Relaxed crystal structures

NO2 (Im-3), relaxed in r2SCAN+D4:
{"group": "Im-3", "cell": {"a": 8.604}, "sites": [["N", "12e", 0.1044, 0, 0.5], ["O", "24g", 0, 0.3728, 0.1577]]}

NOBr (Pnma), relaxed in r2SCAN+D4:
{"group": "Pnma", "cell": {"a": 11.809, "b": 4.996, "c": 4.189}, "sites": [["Br", "4c", 0.1512, 0.25, 0.0155], ["N", "4c", 0.3491, 0.25, 0.1974], ["O", "4c", 0.4103, 0.25, -0.004]]}

N2O3 (P21/m), relaxed in r2SCAN+D4:
{"group": "P2_1/m", "cell": {"a": 5.246, "b": 5.064, "c": 5.62, "beta": 102.17}, "sites": [["N", "2e", 0.1565, 0.25, 0.4188], ["N", "2e", 0.2501, 0.25, 0.7696], ["O", "2e", 0.3453, 0.25, 0.3292], ["O", "2e", 0.469, 0.25, 0.814], ["O", "2e", 0.9284, 0.25, 0.3168]]}

NO (Cmcm), relaxed in r2SCAN+D4:
{"group": "Cmcm", "cell": {"a": 5.78, "b": 8.229, "c": 5.484}, "sites": [["N", "8g", 0.1888, 0.1728, 0.25], ["O", "8g", 0.2375, 0.3078, 0.25]]}

NO3I (P21), relaxed in r2SCAN+D4:
{"group": "P2_1", "cell": {"a": 4.228, "b": 4.443, "c": 10.39, "beta": 111.83}, "sites": [["I", "2a", -0.0555, 0, 0.0971], ["O", "2a", -0.1807, 0.3341, 0.209], ["N", "2a", 0.063, 0.3965, 0.346], ["O", "2a", 0.3138, 0.2446, 0.3892], ["O", "2a", -0.0316, 0.6033, 0.3967]]}

NO2I (P4bm), relaxed in r2SCAN+D4:
{"group": "P4bm", "cell": {"a": 5.917, "c": 5.611}, "sites": [["I", "2b", 0, 0.5, 0], ["N", "2b", 0, 0.5, 0.3901], ["O", "4c", 0.129, 0.629, 0.4866]]}

NOI (Pnma), relaxed in r2SCAN+D4:
{"group": "Pnma", "cell": {"a": 12.473, "b": 4.899, "c": 4.785}, "sites": [["I", "4c", 0.1491, 0.25, 0.0101], ["N", "4c", 0.3567, 0.25, 0.1751], ["O", "4c", 0.4172, 0.25, 1.002]]}

NO3Br (P21), relaxed in r2SCAN+D4:
{"group": "P2_1", "cell": {"a": 4.019, "b": 4.252, "c": 10.268, "beta": 109.83}, "sites": [["Br", "2a", -0.0697, 0, 0.0911], ["O", "2a", -0.1961, 0.3038, 0.1964], ["N", "2a", 0.0611, 0.3497, 0.3378], ["O", "2a", 0.3126, 0.1828, 0.375], ["O", "2a", -0.0401, 0.5596, 0.3917]]}

NO2 (P21/m), relaxed in r2SCAN+D4:
{"group": "P2_1/m", "cell": {"a": 6.945, "b": 4.915, "c": 4.948, "beta": 108.55}, "sites": [["N", "2e", 0.7501, 0.25, 0.5169], ["N", "2e", 0.1436, 0.25, -0.1901], ["O", "2e", 0.9656, 0.25, 0.8498], ["O", "2e", 0.6135, 0.25, 0.5862], ["O", "2e", 0.8487, 0.75, 0.4353], ["O", "2e", 0.2911, 0.25, 0.0251]]}
